Relaxed structures from a DFT study of AlH(N(CH3)3) adsorbed on Al-terminated γ-TiAl(110)

They can include metastable forms and reference structures, such as a clean host or a free molecule. Learned potentials proposed many of the starting structures, and made any amorphous part.

A slab (Al49C3H10NTi36), relaxed in rev-vdW-DF2 with the first 48 atoms held:
99
Lattice="12.1905 0 0 -4.0635 11.2331 0 0 0 27.5" pbc="T T F"
Al 0 1.404 6
Al 4.064 1.404 6
Al 8.127 1.404 6
Al 0 4.212 6
Al 4.064 4.212 6
Al 8.127 4.212 6
Al 0 7.021 6
Al 4.064 7.021 6
Al 8.127 7.021 6
Al 0 9.829 6
Al 4.064 9.829 6
Al 8.127 9.829 6
Ti 2.032 0 7.404
Ti 6.095 0 7.404
Ti 10.159 0 7.404
Ti 2.032 2.808 7.404
Ti 6.095 2.808 7.404
Ti 10.159 2.808 7.404
Ti -2.032 5.617 7.404
Ti 2.032 5.617 7.404
Ti 6.095 5.617 7.404
Ti -2.032 8.425 7.404
Ti 2.032 8.425 7.404
Ti 6.095 8.425 7.404
Al 0 1.404 8.808
Al 4.064 1.404 8.808
Al 8.127 1.404 8.808
Al 0 4.212 8.808
Al 4.064 4.212 8.808
Al 8.127 4.212 8.808
Al 0 7.021 8.808
Al 4.064 7.021 8.808
Al 8.127 7.021 8.808
Al 0 9.829 8.808
Al 4.064 9.829 8.808
Al 8.127 9.829 8.808
Ti 2.032 0 10.212
Ti 6.095 0 10.212
Ti 10.159 0 10.212
Ti 2.032 2.808 10.212
Ti 6.095 2.808 10.212
Ti 10.159 2.808 10.212
Ti -2.032 5.617 10.212
Ti 2.032 5.617 10.212
Ti 6.095 5.617 10.212
Ti -2.032 8.425 10.212
Ti 2.032 8.425 10.212
Ti 6.095 8.425 10.212
Al 0 1.415 11.635
Al 4.069 1.407 11.636
Al 8.125 1.392 11.636
Al -0.003 4.216 11.631
Al 4.074 4.215 11.622
Al 8.129 4.203 11.622
Al -0.015 7.022 11.637
Al 8.132 7.032 11.62
Al 0.002 9.824 11.639
Al 4.058 9.818 11.643
Al 8.128 9.844 11.627
Al 4.065 7.022 11.654
Ti 2.029 0.026 13.036
Ti 2.049 2.827 13.039
Ti 6.118 2.804 13.041
Ti 2.01 5.614 13.014
Ti 6.161 5.62 13.032
Ti 10.11 5.622 13.036
Ti -2.055 8.444 13.045
Ti 6.136 8.437 13.047
Ti 10.168 0.007 13.05
Ti 10.14 2.812 13.052
Ti 2.012 8.386 13.1
Ti 2.025 11.206 13.058
Al -0.047 4.243 14.337
Al 4.132 4.231 14.306
Al 0 1.434 14.36
Al 4.073 1.423 14.36
Al 8.124 1.39 14.361
Al 8.127 4.206 14.363
Al 4.196 7.029 14.393
Al 8.143 7.036 14.369
Al -0.029 9.847 14.356
Al 4.08 9.821 14.366
Al 8.137 9.856 14.363
Al -0.202 7.062 14.485
Al 1.914 6.064 15.531
H 0.487 6.945 16.145
H 3.344 3.792 17.158
H 4.354 5.26 17.309
H 0.966 3.908 17.512
N 2.266 5.582 17.526
C 3.473 4.736 17.706
H 0.183 5.469 17.903
H 3.316 7.393 17.863
C 1.08 4.856 18.055
H 1.551 7.48 18.142
C 2.446 6.858 18.269
H 3.621 4.521 18.778
H 1.217 4.652 19.131
H 2.608 6.647 19.34

A slab (Al49C3H10NTi36), relaxed in rev-vdW-DF2 with the first 48 atoms held:
99
Lattice="12.1905 0 0 -4.0635 11.2331 0 0 0 27.5" pbc="T T F"
Al 0 1.404 6
Al 4.064 1.404 6
Al 8.127 1.404 6
Al 0 4.212 6
Al 4.064 4.212 6
Al 8.127 4.212 6
Al 0 7.021 6
Al 4.064 7.021 6
Al 8.127 7.021 6
Al 0 9.829 6
Al 4.064 9.829 6
Al 8.127 9.829 6
Ti 2.032 0 7.404
Ti 6.095 0 7.404
Ti 10.159 0 7.404
Ti 2.032 2.808 7.404
Ti 6.095 2.808 7.404
Ti 10.159 2.808 7.404
Ti -2.032 5.617 7.404
Ti 2.032 5.617 7.404
Ti 6.095 5.617 7.404
Ti -2.032 8.425 7.404
Ti 2.032 8.425 7.404
Ti 6.095 8.425 7.404
Al 0 1.404 8.808
Al 4.064 1.404 8.808
Al 8.127 1.404 8.808
Al 0 4.212 8.808
Al 4.064 4.212 8.808
Al 8.127 4.212 8.808
Al 0 7.021 8.808
Al 4.064 7.021 8.808
Al 8.127 7.021 8.808
Al 0 9.829 8.808
Al 4.064 9.829 8.808
Al 8.127 9.829 8.808
Ti 2.032 0 10.212
Ti 6.095 0 10.212
Ti 10.159 0 10.212
Ti 2.032 2.808 10.212
Ti 6.095 2.808 10.212
Ti 10.159 2.808 10.212
Ti -2.032 5.617 10.212
Ti 2.032 5.617 10.212
Ti 6.095 5.617 10.212
Ti -2.032 8.425 10.212
Ti 2.032 8.425 10.212
Ti 6.095 8.425 10.212
Al -0.001 1.413 11.622
Al 4.053 1.402 11.621
Al 8.131 1.401 11.63
Al 0.002 4.225 11.635
Al 4.058 4.21 11.636
Al 8.128 4.202 11.635
Al 0.006 7.032 11.643
Al 4.062 7.026 11.639
Al 8.126 7.007 11.628
Al 4.079 9.828 11.637
Al 8.123 9.817 11.621
Al -0.001 9.828 11.654
Ti 6.119 0.004 13.012
Ti 2.008 2.812 13.041
Ti 6.078 2.79 13.04
Ti 6.098 5.591 13.037
Ti -2.07 8.414 13.049
Ti 6.117 8.407 13.047
Ti -2.097 11.229 13.033
Ti 6.145 11.228 13.036
Ti 10.179 2.806 13.051
Ti 2.038 5.644 13.056
Ti 10.151 5.611 13.05
Ti 2.051 8.463 13.097
Al 3.993 1.387 14.305
Al 8.176 1.376 14.334
Al -0.001 1.411 14.364
Al 0.003 4.227 14.361
Al 4.053 4.194 14.359
Al 8.128 4.184 14.36
Al -0.014 7.03 14.367
Al 4.091 7.003 14.355
Al 8.117 6.995 14.363
Al -0.128 9.824 14.398
Al 8.112 9.813 14.37
Al 4.26 9.788 14.485
Al 2.153 10.806 15.534
H 3.562 9.899 16.145
H 4.916 1.944 17.121
H 3.833 0.534 17.31
N 5.902 0.11 17.522
H 7.285 1.715 17.474
C 4.741 1.02 17.691
H 7.991 0.123 17.889
H 0.698 9.595 17.899
C 7.126 0.783 18.034
H 2.459 9.421 18.167
C 1.598 10.091 18.289
H 4.612 1.264 18.759
H 7.004 1.013 19.106
H 1.456 10.329 19.356

A slab (Al49C3H10NTi36), relaxed in rev-vdW-DF2 with the first 48 atoms held:
99
Lattice="12.1905 0 0 -4.0635 11.2331 0 0 0 27.5" pbc="T T F"
Al 0 1.404 6
Al 4.064 1.404 6
Al 8.127 1.404 6
Al 0 4.212 6
Al 4.064 4.212 6
Al 8.127 4.212 6
Al 0 7.021 6
Al 4.064 7.021 6
Al 8.127 7.021 6
Al 0 9.829 6
Al 4.064 9.829 6
Al 8.127 9.829 6
Ti 2.032 0 7.404
Ti 6.095 0 7.404
Ti 10.159 0 7.404
Ti 2.032 2.808 7.404
Ti 6.095 2.808 7.404
Ti 10.159 2.808 7.404
Ti -2.032 5.617 7.404
Ti 2.032 5.617 7.404
Ti 6.095 5.617 7.404
Ti -2.032 8.425 7.404
Ti 2.032 8.425 7.404
Ti 6.095 8.425 7.404
Al 0 1.404 8.808
Al 4.064 1.404 8.808
Al 8.127 1.404 8.808
Al 0 4.212 8.808
Al 4.064 4.212 8.808
Al 8.127 4.212 8.808
Al 0 7.021 8.808
Al 4.064 7.021 8.808
Al 8.127 7.021 8.808
Al 0 9.829 8.808
Al 4.064 9.829 8.808
Al 8.127 9.829 8.808
Ti 2.032 0 10.212
Ti 6.095 0 10.212
Ti 10.159 0 10.212
Ti 2.032 2.808 10.212
Ti 6.095 2.808 10.212
Ti 10.159 2.808 10.212
Ti -2.032 5.617 10.212
Ti 2.032 5.617 10.212
Ti 6.095 5.617 10.212
Ti -2.032 8.425 10.212
Ti 2.032 8.425 10.212
Ti 6.095 8.425 10.212
Al 0.003 1.418 11.628
Al 4.067 1.397 11.642
Al 8.122 1.397 11.64
Al 0.001 4.225 11.635
Al 4.066 4.209 11.64
Al 8.12 4.204 11.633
Al -0.006 7.025 11.624
Al 4.07 7.022 11.629
Al 8.12 7.014 11.62
Al 4.077 9.832 11.635
Al 8.123 9.841 11.621
Al -0.001 9.828 11.655
Ti 1.999 0.012 13.046
Ti 10.185 0.02 13.047
Ti 10.169 2.822 13.035
Ti 2.035 5.633 13.044
Ti 6.106 5.612 13.048
Ti 10.125 5.624 13.041
Ti -2.103 8.429 13.035
Ti 2.064 8.42 13.011
Ti 6.14 8.432 13.033
Ti 2.024 2.825 13.052
Ti 6.093 2.785 13.059
Ti 2.039 11.196 13.098
Al -0.065 7.042 14.301
Al 4.118 7.047 14.338
Al -0.003 1.429 14.363
Al 4.043 1.402 14.373
Al 8.15 1.419 14.35
Al -0.008 4.244 14.357
Al 4.071 4.225 14.367
Al 8.124 4.205 14.357
Al 8.115 7.015 14.364
Al -0.131 9.835 14.398
Al 8.112 9.845 14.369
Al 4.26 9.872 14.482
Al 2.15 8.86 15.531
H 3.564 9.764 16.142
H 0.827 6.512 17.133
H -0.243 7.934 17.309
H 3.198 6.722 17.487
N 1.83 8.34 17.522
C 0.66 7.442 17.695
H 3.917 8.31 17.892
H 0.706 10.101 17.884
C 3.046 7.659 18.04
H 2.466 10.26 18.155
C 1.599 9.599 18.28
H 0.527 7.207 18.765
H 2.921 7.438 19.114
H 1.452 9.37 19.349

A slab (Al49C3H10NTi36), relaxed in rev-vdW-DF2 with the first 48 atoms held:
99
Lattice="12.1905 0 0 -4.0635 11.2331 0 0 0 27.5" pbc="T T F"
Al 0 1.404 6
Al 4.064 1.404 6
Al 8.127 1.404 6
Al 0 4.212 6
Al 4.064 4.212 6
Al 8.127 4.212 6
Al 0 7.021 6
Al 4.064 7.021 6
Al 8.127 7.021 6
Al 0 9.829 6
Al 4.064 9.829 6
Al 8.127 9.829 6
Ti 2.032 0 7.404
Ti 6.095 0 7.404
Ti 10.159 0 7.404
Ti 2.032 2.808 7.404
Ti 6.095 2.808 7.404
Ti 10.159 2.808 7.404
Ti -2.032 5.617 7.404
Ti 2.032 5.617 7.404
Ti 6.095 5.617 7.404
Ti -2.032 8.425 7.404
Ti 2.032 8.425 7.404
Ti 6.095 8.425 7.404
Al 0 1.404 8.808
Al 4.064 1.404 8.808
Al 8.127 1.404 8.808
Al 0 4.212 8.808
Al 4.064 4.212 8.808
Al 8.127 4.212 8.808
Al 0 7.021 8.808
Al 4.064 7.021 8.808
Al 8.127 7.021 8.808
Al 0 9.829 8.808
Al 4.064 9.829 8.808
Al 8.127 9.829 8.808
Ti 2.032 0 10.212
Ti 6.095 0 10.212
Ti 10.159 0 10.212
Ti 2.032 2.808 10.212
Ti 6.095 2.808 10.212
Ti 10.159 2.808 10.212
Ti -2.032 5.617 10.212
Ti 2.032 5.617 10.212
Ti 6.095 5.617 10.212
Ti -2.032 8.425 10.212
Ti 2.032 8.425 10.212
Ti 6.095 8.425 10.212
Al -0.003 1.412 11.642
Al 4.06 1.391 11.628
Al 8.132 1.411 11.64
Al 4.067 4.201 11.621
Al 8.113 4.21 11.635
Al 0.006 7.017 11.624
Al 4.07 7.028 11.62
Al 8.12 7.02 11.629
Al -0.001 9.816 11.635
Al 4.07 9.837 11.633
Al 8.124 9.832 11.64
Al 0.001 4.214 11.655
Ti 2.064 2.797 13.046
Ti 6.069 2.789 13.047
Ti 2.103 5.613 13.036
Ti 6.05 5.609 13.033
Ti 10.127 5.622 13.011
Ti -2.035 8.409 13.044
Ti 2.065 8.418 13.041
Ti 6.084 8.43 13.048
Ti 2.021 11.22 13.035
Ti 10.161 0.024 13.059
Ti 10.152 2.846 13.098
Ti -2.024 11.217 13.052
Al 0.065 7 14.3
Al 8.073 6.995 14.337
Al 0.02 1.407 14.373
Al 4.067 1.38 14.363
Al 8.104 1.39 14.351
Al 0.13 4.207 14.398
Al 4.078 4.197 14.369
Al 4.075 7.027 14.364
Al 0.008 9.798 14.357
Al 4.067 9.837 14.357
Al 8.119 9.817 14.367
Al 7.931 4.17 14.483
Al 10.04 5.186 15.532
H 8.628 4.279 16.143
H -0.846 7.547 17.128
H 0.237 6.135 17.306
N -1.832 5.711 17.522
H 8.974 7.316 17.487
C -0.67 6.62 17.692
H -0.691 3.961 17.885
H 8.272 5.722 17.899
C 9.137 6.382 18.042
H 9.741 3.785 18.156
C -1.589 4.455 18.28
H -0.537 6.857 18.761
H 9.263 6.607 19.114
H -1.445 4.686 19.349

A slab (Al49C3H10NTi36), relaxed in rev-vdW-DF2 with the first 48 atoms held:
99
Lattice="12.1905 0 0 -4.0635 11.2331 0 0 0 27.5" pbc="T T F"
Al 0 1.404 6
Al 4.064 1.404 6
Al 8.127 1.404 6
Al 0 4.212 6
Al 4.064 4.212 6
Al 8.127 4.212 6
Al 0 7.021 6
Al 4.064 7.021 6
Al 8.127 7.021 6
Al 0 9.829 6
Al 4.064 9.829 6
Al 8.127 9.829 6
Ti 2.032 0 7.404
Ti 6.095 0 7.404
Ti 10.159 0 7.404
Ti 2.032 2.808 7.404
Ti 6.095 2.808 7.404
Ti 10.159 2.808 7.404
Ti -2.032 5.617 7.404
Ti 2.032 5.617 7.404
Ti 6.095 5.617 7.404
Ti -2.032 8.425 7.404
Ti 2.032 8.425 7.404
Ti 6.095 8.425 7.404
Al 0 1.404 8.808
Al 4.064 1.404 8.808
Al 8.127 1.404 8.808
Al 0 4.212 8.808
Al 4.064 4.212 8.808
Al 8.127 4.212 8.808
Al 0 7.021 8.808
Al 4.064 7.021 8.808
Al 8.127 7.021 8.808
Al 0 9.829 8.808
Al 4.064 9.829 8.808
Al 8.127 9.829 8.808
Ti 2.032 0 10.212
Ti 6.095 0 10.212
Ti 10.159 0 10.212
Ti 2.032 2.808 10.212
Ti 6.095 2.808 10.212
Ti 10.159 2.808 10.212
Ti -2.032 5.617 10.212
Ti 2.032 5.617 10.212
Ti 6.095 5.617 10.212
Ti -2.032 8.425 10.212
Ti 2.032 8.425 10.212
Ti 6.095 8.425 10.212
Al 0.005 1.432 11.635
Al 4.063 1.408 11.639
Al 8.123 1.379 11.625
Al 4.065 4.224 11.649
Al 8.124 4.191 11.604
Al 8.127 7.021 11.596
Al -0.002 9.822 11.635
Al 4.061 9.813 11.637
Al 8.131 9.867 11.602
Al 0.003 4.229 11.651
Al -0.002 7.013 11.659
Al 4.065 7.014 11.66
Ti 2.021 0.037 13.043
Ti 10.176 0.009 13.04
Ti 6.132 2.775 13.03
Ti 10.111 2.793 13.031
Ti 6.173 5.593 13.012
Ti 10.074 5.593 13.016
Ti -2.119 8.469 12.994
Ti 6.191 8.466 12.998
Ti 2.024 11.198 13.047
Ti 2.045 2.85 13.062
Ti 2.024 8.411 13.078
Ti 2.04 5.617 13.294
Al -0.121 4.191 14.34
Al 4.193 4.182 14.346
Al 8.127 7.031 14.347
Al -0.062 9.83 14.346
Al 4.118 9.816 14.346
Al -0.004 1.44 14.359
Al 4.071 1.402 14.369
Al 8.124 1.36 14.368
Al 8.12 4.183 14.359
Al -0.313 7.064 14.357
Al 4.379 7.065 14.356
Al 8.134 9.877 14.357
H 2.037 5.429 15.179
Al 2.035 7.2 15.424
H 0.959 5.307 17.544
N 2.027 7.138 17.466
H 3.38 5.508 17.561
H -0.062 6.773 17.569
H 4.145 7.122 17.604
H 0.974 8.975 17.614
H 2.753 9.127 17.612
C 0.872 6.328 17.939
C 3.291 6.528 17.958
C 1.909 8.529 17.982
H 0.861 6.302 19.042
H 3.287 6.499 19.061
H 1.911 8.519 19.085
